Relaxed structures: amorphous Al39Si35B26 oxynitride with 12% N

A learned potential made each cell by melting and quenching, and DFT then relaxed it at 0 K.

A cell of the glass, with its volume free (Al15B10N7O53Si13), relaxed in r2SCAN+rVV10:
98
Lattice="10.4526 0 0 0 10.4526 0 0 0 10.4526" pbc="T T T"
O 5.602 8.749 0.081
B 0.111 7.984 0.285
O 9.377 1.616 0.422
Al 9.967 5.286 0.641
B 5.007 3.403 0.742
O 8.228 5.649 0.664
O 6.328 3.746 0.844
Si 6.659 5.326 0.911
O 0.607 6.736 0.878
O 2.201 4.688 1.018
Al 8.615 9.116 1.037
Al 0.375 2.313 1.111
Al 2.359 6.375 1.184
O 3.151 8.914 1.186
O 10.419 9.086 1.319
O 4.363 2.694 1.639
O 10.163 3.942 1.772
O 5.879 6.068 2.074
O 7.525 8.39 2.265
N 0.868 1.449 2.618
O 8.75 10.283 2.62
Al 0.129 10.312 2.697
N 3.006 6.854 2.822
Si 3.318 8.512 2.787
Al 6.191 7.433 3.107
B 7.777 9.49 3.129
O 5.458 0.746 3.346
Al 4.785 2.303 3.279
Si 9.754 4.049 3.388
N 4.865 8.755 3.397
O 1.934 9.249 3.447
O 9.227 5.638 3.53
O 8.439 3.166 3.658
B 5.637 9.933 3.672
O 3.188 4.604 3.841
B 3.367 5.928 3.815
Al 1.594 2.319 4.017
O 6.954 9.627 4.174
O 3.359 2.035 4.258
O 5.686 3.569 4.296
O 0.574 3.726 4.284
O 7.146 6.638 4.314
B 8.215 5.885 4.427
B 1.053 8.704 4.372
O 10.437 9.651 4.59
O 1.027 7.521 4.912
Al 7.342 3.406 4.952
O 4.257 6.209 5.037
Al 4.318 4.334 5.198
O 8.26 5.015 5.636
O 1.603 1.793 5.844
Al 3.384 1.849 6.06
Si 9.773 10.044 6.124
O 7.22 2.263 6.186
O 8.591 7.47 6.412
O 5.564 8.166 6.409
N 9.851 1.27 6.476
Si 4.373 7.104 6.509
B 0.497 2.148 6.61
O 3.927 3.396 6.555
Al 1.189 7.342 6.631
N 8.138 10.03 6.558
O 4.002 0.426 6.815
O 2.876 7.589 6.826
Si 8.962 5.987 6.914
Al 7.211 8.505 6.909
Si 8.162 1.25 6.963
O 0.444 9.11 7.098
N 0.221 5.897 7.184
O 0.503 3.218 7.437
O 4.767 5.95 7.57
Si 0.714 4.622 8.211
O 8.173 5.658 8.25
Si 4.328 0.071 8.335
O 7.982 1.662 8.543
O 5.9 10.304 8.643
O 7.141 8.291 8.743
Si 0.618 9.642 8.706
O 1.627 0.415 8.759
O 2.298 4.693 8.779
O 3.623 9.152 8.942
O 9.633 10.192 9.071
Al 4.554 5.634 9.222
O 3.726 1.279 9.293
B 2.361 1.338 9.492
Al 7.804 6.784 9.501
B 6.478 9.352 9.531
O 10.346 4.578 9.591
O 0.949 8.357 9.614
Si 8.631 0.826 9.736
O 6.149 6.003 9.943
O 4.267 3.999 10.09
Si 2.549 3.826 10.182
N 1.777 2.356 10.284
O 3.592 6.828 10.276
O 9.12 7.805 10.345
Si 4.026 8.456 10.334
O 7.57 10.149 10.416

A cell of the glass, with its volume free (Al15B10N7O53Si13), relaxed in r2SCAN+rVV10:
98
Lattice="10.5644 0 0 0 10.5644 0 0 0 10.5644" pbc="T T T"
Al 6.666 7.855 0.193
O 7.782 6.472 0.359
O 1.318 3.094 0.611
Al 0.439 4.654 0.56
N 0.369 9.1 0.75
O 5.036 7.805 0.762
O 9.297 4.647 0.887
O 7.431 9.281 0.887
Si 5.588 3.841 0.982
O 4.015 3.904 1
O 6.185 2.317 1.165
B 1.713 9.536 1.169
O 1.917 0.403 1.255
O 2.676 8.658 1.543
Al 2.51 3.817 1.771
O 1.504 5.269 1.879
Si 4.287 8.595 1.898
Al 8.335 6.082 2.039
B 7.835 9.928 1.954
O 6.211 4.76 2.159
O 4.742 10.12 2.206
B 6.462 1.576 2.252
Al 10.229 8.534 2.333
N 7.638 0.724 2.362
O 9.918 6.811 2.505
O 7.075 7.196 2.835
Al 1.539 1.109 2.908
O 8.713 9.292 2.924
O 10.378 1.16 3.03
O 2.27 2.759 3.099
Al 0.597 5.778 3.317
O 4.757 7.837 3.335
O 5.646 1.734 3.408
B 6.739 4.655 3.428
O 8.092 4.961 3.438
Si 8.857 1.227 3.456
B 6.129 7.779 3.534
O 0.811 9.041 3.548
Al 4.426 0.366 3.69
O 8.297 2.684 3.894
O 10.526 4.288 3.902
O 2.757 0.699 4.086
O 6.066 4.261 4.511
Si 9.145 3.965 4.634
O 6.569 8.639 4.658
N 1.303 6.675 4.756
Al 8.327 9.157 4.756
Al 2.757 2.624 4.863
O 8.63 0.393 4.959
Al 5.938 2.621 4.991
O 2.852 4.401 5.041
Si 0.676 8.26 4.972
O 9.647 8.251 5.321
N 4.941 10.337 5.341
O 4.353 2.097 5.637
B 5.425 9.064 5.585
O 8.77 5.133 5.729
Si 2.216 5.663 5.736
N 9.62 2.822 6.001
B 4.434 0.761 6.248
O 6.98 2.013 6.226
O 1.694 2.298 6.184
O 1.454 9.053 6.175
Si 8.522 1.547 6.268
O 3.324 6.475 6.597
N 5.171 8.142 6.646
Si 0.514 3.092 6.849
O 0.957 4.851 6.94
O 7.548 6.943 6.903
Si 8 5.439 7.07
B 3.871 7.639 7.104
O 7.57 9.408 7.167
O 4.077 0.594 7.521
O 6.825 4.501 7.573
Si 6.628 8.076 7.553
N 8.896 0.781 7.722
Si 1.559 8.583 7.718
O 0.58 7.267 7.815
O 3.121 8.297 8.041
B 8.487 10.03 8.023
Si 0.255 5.757 8.236
O 0.326 2.846 8.437
O 9.156 5.446 8.358
B 4.048 1.484 8.604
Al 6.501 3.26 8.739
O 5.143 2.264 8.802
O 1.043 9.667 8.781
Al 9.487 1.964 8.977
O 6.393 7.955 9.079
O 9.015 9.37 9.141
O 2.968 1.476 9.41
O 8.202 3.077 9.372
O 0.845 5.433 9.653
Si 10.409 9.804 9.876
O 10.432 0.913 10.102
Al 8.148 4.854 10.116
O 6.319 4.381 10.185
Al 1.581 1.57 10.367

A cell of the glass, with its volume free (Al16B10N8O55Si14), relaxed in r2SCAN+rVV10:
103
Lattice="10.842 0 0 0 10.842 0 0 0 10.842" pbc="T T T"
O 1.483 6.326 0.044
Al 3.567 9.74 0.019
Si 0.65 9.889 0.066
O 6.827 0.187 0.276
O 5.707 4.024 0.633
Al 7.151 9.355 0.604
O 10.615 0.316 0.699
N 9.831 6.955 0.684
O 2.895 4.272 0.797
O 5.435 8.868 0.883
O 1.216 2.686 1.228
B 8.891 6.15 1.173
O 0.995 8.715 1.203
Si 0.585 7.15 1.295
O 7.916 5.497 1.591
Si 0.341 1.396 1.739
O 8.321 9.024 1.847
Al 6.755 4.161 1.949
O 3.759 10.072 1.861
Si 2.542 3.366 2.131
B 5.041 9.49 2.051
O 3.553 2.163 2.358
O 7.672 2.846 2.542
O 0.784 6.489 2.726
O 1.391 0.497 2.771
O 10.126 1.968 2.751
Al 3.249 0.568 2.933
O 5.777 9.68 3.129
Si 8.816 9.723 3.201
O 8.166 0.351 3.252
Si 8.638 1.922 3.405
O 2.007 4.19 3.372
O 10.43 9.866 3.36
N 5.896 4.805 3.518
B 0.622 10.622 3.786
B 6.004 6.087 3.928
Al 0.803 5.307 4.086
O 10.154 4.552 4.405
O 3.871 0.322 4.494
N 6.035 7.258 4.53
O 8.255 8.858 4.532
Al 6.446 9.226 4.644
N 5.88 2.187 5.033
Si 6.095 3.869 4.972
O 1.084 10.802 5.014
N 8.709 2.194 5.082
Si 4.381 1.424 5.541
O 3.289 2.669 5.471
Al 9.101 4.019 5.64
Si 7.316 1.543 5.778
O 1.226 5.938 5.811
O 3.65 6.914 5.807
O 6.93 10.759 5.757
N 7.333 4.475 5.931
Si 5.133 7.395 6.006
O 4.798 4.409 6.063
O 5.305 9.02 6.067
B 3.586 3.755 6.192
Al 8.956 8.244 6.162
O 10.404 9.099 6.246
O 9.213 6.525 6.376
Si 0.86 9.974 6.43
Al 2.162 7.308 6.515
O 2.1 9.005 6.654
N 4.544 0.855 7.131
Al 5.752 10.37 7.103
O 2.712 4.094 7.216
Al 6.22 5.105 7.204
O 5.831 6.762 7.306
O 7.365 1.83 7.388
Al 1.146 5.069 7.446
N 10.102 4.524 7.531
O 8.027 8.706 7.543
O 0.727 0.251 7.575
B 9.548 5.948 7.556
B 0.907 1.426 8.182
O 1.863 6.636 8.208
O 2.221 1.908 8.344
O 10.711 2.152 8.643
B 2.598 3.326 8.562
O 6.194 4.094 8.575
Si 7.043 2.732 8.688
O 9.522 6.567 8.749
B 7.368 9.014 8.655
O 6.273 9.808 8.658
Al 4.077 1.404 8.775
Si 9.938 3.543 9.042
O 1.622 4.169 9.119
O 3.816 3.125 9.286
O 8.428 3.077 9.389
O 6.01 1.761 9.508
O 3.889 5.812 9.728
Si 2.668 6.822 9.685
O 10.63 9.135 9.79
Al 9.496 7.835 9.88
O 7.841 8.582 9.947
O 3.128 8.295 10.008
O 4.52 0.256 10.152
B 5.893 0.644 10.312
O 10.389 4.187 10.462
Al 4.387 4.352 10.497
O 2.045 10.601 10.577
Al 1.228 4.401 10.824

A cell of the glass, with its volume free (Al15B10N7O55Si14), relaxed in r2SCAN+rVV10:
101
Lattice="10.7209 0 0 0 10.7209 0 0 0 10.7209" pbc="T T T"
O 0.763 6.415 0.215
B 2.203 6.221 0.265
O 2.871 0.276 0.365
Al 4.2 1.528 0.778
Si 8.949 9.308 0.79
Al 1.162 10.599 0.908
O 2.963 7.084 1.034
O 7.427 9.518 1.14
Si 5.826 9.671 1.063
Al 8.377 6.206 1.206
O 9.298 7.742 1.198
O 5.487 0.488 1.29
N 0.913 1.664 1.505
O 9.913 10.384 1.542
O 6.764 6.155 1.562
O 1.357 9.057 1.678
O 5.263 8.592 2.136
O 8.57 2.111 2.261
O 3.856 2.286 2.333
Si 2.31 7.915 2.324
Al 10.056 1.231 2.456
O 9.428 5.554 2.535
Al 10.405 7.186 2.488
Al 2.137 2.512 2.646
O 2.01 4.215 2.594
O 6.412 3.833 2.925
N 1.3 6.764 2.993
Al 6.437 5.698 3.183
Si 7.663 2.834 3.357
Al 5.035 2.572 3.667
B 9.614 4.704 3.659
Si 1.526 5.281 3.67
Si 4.874 8.314 3.675
N 3.19 8.558 3.687
O 4.853 6.476 3.79
O 9.733 8.027 3.767
O 10.51 1.301 4.139
O 8.629 3.896 4.147
O 6.694 1.745 4.157
O 0.103 4.68 4.259
O 2.085 2.022 4.409
O 7.324 6.691 4.376
O 4.418 1.072 4.568
O 4.58 3.932 4.64
N 5.994 9.12 4.703
O 2.54 5.483 4.942
B 0.736 1.726 4.998
Si 4.149 5.412 4.96
B 3.101 1.103 5.138
Al 6.037 0.267 5.171
Si 2.44 9.038 5.199
O 2.4 10.633 5.236
Si 7.211 8.023 5.326
Si 10.133 8.026 5.307
O 0.89 8.642 5.477
N 8.698 8.814 5.815
O 10.177 6.583 6.091
O 7.718 0.244 6.256
O 0.624 1.991 6.308
O 4.736 5.898 6.352
O 3.397 8.511 6.365
B 8.732 10.035 6.504
O 3.252 1.677 6.602
O 6.749 7.519 6.819
O 5.484 0.722 6.907
O 0.845 4.513 7.205
Si 10.265 5.558 7.302
B 4.201 0.985 7.389
Al 1.827 2.664 7.371
O 6.996 2.887 7.366
O 8.949 4.656 7.441
B 2.099 5.119 7.501
Si 5.713 6.497 7.476
O 9.723 10.271 7.46
Al 7.103 1.209 7.635
O 2.175 6.405 7.612
O 3.031 4.106 7.744
Al 3.037 7.839 7.916
Si 7.568 4.141 8.134
O 6.5 5.326 8.235
O 3.877 0.598 8.599
N 4.731 7.267 8.615
O 10.519 6.346 8.716
O 8.104 0.803 9
Si 9.467 10.649 9.022
O 2.428 8.891 9.119
O 1.748 2.604 9.18
B 5.058 8.143 9.545
Al 3.164 3.724 9.555
O 7.936 3.751 9.686
Al 3.477 10.082 9.715
O 0.059 0.548 9.841
O 9.209 9.3 9.916
B 10.524 6.139 10.032
B 9.112 4.125 10.2
O 4.318 2.769 10.332
O 2.687 5.196 10.294
N 5.128 9.235 10.284
Al 0.59 2.151 10.415
O 10.194 3.435 10.422
O 9.248 5.558 10.513

A cell of the glass, with its volume free (Al15B11N8O55Si14), relaxed in r2SCAN+rVV10:
103
Lattice="11.0475 0 0 0 11.0475 0 0 0 11.0475" pbc="T T T"
Si 8.017 8.027 0.113
Si 6.337 10.579 0.279
O 4.685 6.43 0.406
O 2.949 4.516 0.624
O 9.121 8.995 0.696
O 7.44 4.052 0.842
B 1.537 9.493 0.774
O 10.466 2.989 0.921
O 4.133 2.262 1.178
O 7.326 7.145 1.203
O 2.788 10.073 1.168
Si 10.051 10.233 1.167
Al 5.661 7.05 1.627
O 0.464 9.679 1.57
Si 3.364 3.499 1.834
N 6.75 10.475 1.903
B 7.48 3.438 2.015
O 8.419 2.347 2.131
B 9.811 2.867 2.084
N 5.116 8.635 2.271
O 2.486 7.543 2.373
Al 3.43 9.123 2.547
O 9.517 10.975 2.471
Al 7.961 0.608 2.678
B 6.283 9.333 2.68
O 2.093 3.211 2.767
O 4.389 4.306 2.841
B 1.741 6.675 2.869
B 5.664 4.668 3.019
O 6.704 3.766 3.075
O 5.929 6.034 3.12
O 10.284 3.307 3.245
N 0.858 5.868 3.485
Al 0.806 3.932 3.595
O 6.989 8.705 3.772
O 9.762 7.746 4.006
O 3.085 9.682 4.133
O 7.257 0.926 4.152
Si 10.884 6.787 4.57
Al 6.078 7.097 4.565
Al 8.403 8.482 4.845
O 5.256 10.639 5.187
Si 6.23 0.87 5.348
O 10.176 5.371 5.33
O 7.653 6.862 5.378
N 4.668 7.839 5.439
Si 4.108 9.473 5.356
O 5.609 2.433 5.484
O 0.764 3.589 5.506
O 5.048 5.493 5.591
O 0.634 7.474 5.75
B 4.148 6.572 5.918
O 3.048 3.358 6.005
Al 4.677 3.826 6.138
B 0.078 4.621 6.11
Al 8.472 5.483 6.081
O 8.536 9.642 6.112
O 8.029 3.877 6.2
B 1.883 2.942 6.412
O 2.998 6.23 6.541
N 7.15 0.934 6.8
Al 6.965 2.723 6.818
O 3.454 9.801 6.806
Al 1.512 6.91 7.101
O 0.423 5.087 7.315
Si 7.907 10.559 7.298
O 1.524 2.118 7.404
O 5.606 3.597 7.654
O 8.884 6.013 7.712
B 3.392 9.117 7.96
O 6.728 9.672 7.987
O 2.275 8.263 8.081
O 8.968 10.897 8.511
Al 10.364 5.744 8.645
O 6.126 7.227 8.574
O 0.41 7.093 8.702
Al 7.532 6.298 8.846
Si 5.855 8.755 8.944
Si 1.966 1.721 8.989
B 5.62 4.028 9.041
N 4.247 9.168 9.102
O 7.002 4.693 9.254
O 2.226 0.176 9.363
O 3.344 2.413 9.403
O 4.525 4.794 9.422
Si 1.692 7.675 9.563
O 0.711 2.355 9.803
N 8.986 2.384 9.766
Si 8.9 0.694 9.892
O 5.9 2.789 9.922
O 10.343 4.659 9.948
O 2.503 6.336 9.914
O 8.564 7.193 9.922
Si 10.438 3.094 10.328
Al 7.541 3.365 10.301
Al 3.233 10.144 10.344
O 6.627 9.051 10.535
O 7.437 0.486 10.626
Al 4.51 1.913 10.571
Si 3.71 5.502 10.611
N 1.667 8.902 10.587
O 4.874 0.106 10.79
O 10.065 0.159 10.904

A cell of the glass, with its volume free (Al15B10N7O53Si13), relaxed in r2SCAN+rVV10:
98
Lattice="10.678 0 0 0 10.678 0 0 0 10.678" pbc="T T T"
Si 0.382 0.06 0.05
O 1.64 9.555 0.114
O 9.655 9.983 0.07
Si 4.198 1.361 0.214
Al 2.255 3.843 0.217
O 0.457 4.038 0.383
O 7.432 6.542 0.458
O 6.962 9.931 0.452
O 3.142 2.397 0.959
Si 6.289 5.513 0.979
Si 1.346 8.135 1.02
O 7.974 1.417 1.062
Al 5.416 9.44 1.268
Al 8.489 10.366 1.312
O 4.618 0.36 1.379
O 0.488 0.892 1.4
O 2.751 5.034 1.394
Al 8.038 3.13 1.467
O 2.763 7.683 1.609
O 5.052 6.249 1.711
O 6.856 4.319 1.882
Si 3.483 6.298 2.064
Al 0.266 4.272 2.151
O 0.264 8.413 2.166
O 9.476 3.233 2.553
O 10.617 5.85 2.641
O 1.444 3.122 2.81
Al 3.14 2.52 2.877
O 5.63 8.792 2.862
Al 0.753 1.464 2.961
O 8.588 10.111 2.967
O 4.82 2.983 3.146
Si 10.454 7.287 3.294
O 2.388 0.892 3.501
O 3.27 6.393 3.694
O 8.943 7.665 3.746
O 3.065 9.162 4.148
O 7.683 2.36 4.218
Si 9.273 2.747 4.188
B 5.884 8.552 4.162
Si 8.456 9.146 4.223
N 10.303 1.399 4.348
B 4.779 3.09 4.482
O 0.706 7.486 4.571
Si 3.474 7.665 4.67
O 6.977 9.035 4.826
Si 2.632 10.57 4.79
O 3.387 2.924 4.893
O 5.046 7.807 4.996
N 9.675 3.99 5.143
B 6.999 2.409 5.41
N 5.747 3.109 5.546
O 9.361 9.732 5.461
O 1.154 10.119 5.5
Si 10.355 0.319 5.621
B 9.556 5.044 5.86
N 3.468 0.691 6.021
B 3.5 2.108 6.041
Al 0.934 8.297 6.046
O 2.683 7.59 6.139
O 7.532 1.733 6.489
O 9.502 6.107 6.546
B 5.31 3.384 6.955
O 10.308 0.989 7.072
N 4.006 2.793 7.25
O 1.748 2.446 7.612
O 0.179 8.224 7.553
Al 4.22 0.282 7.704
O 5.933 0.431 7.728
B 7.007 1.226 7.652
Al 3.543 7.569 7.697
N 6.168 4.033 7.899
O 4.526 6.197 7.857
O 3.788 9.289 7.991
B 2.875 3.055 8.143
Al 10.172 6.699 8.057
Si 0.298 1.963 8.19
O 10.123 3.236 8.563
Si 5.777 5.549 8.585
O 1.039 5.88 8.578
O 6.914 6.672 8.812
O 7.57 1.615 8.884
O 2.581 7.603 9.189
O 2.927 3.683 9.324
O 0.669 0.977 9.448
N 9.196 6.077 9.446
O 3.63 0.552 9.542
Al 6.747 3.309 9.48
B 1.499 6.787 9.455
Al 9.804 4.4 9.815
B 7.906 6.468 9.803
Al 3.284 9.29 9.755
O 5.726 4.854 10.192
Al 6.964 0.839 10.381
O 5.622 2.067 10.366
O 8.237 3.671 10.449
O 0.854 7.022 10.652
O 4.574 8.711 10.668
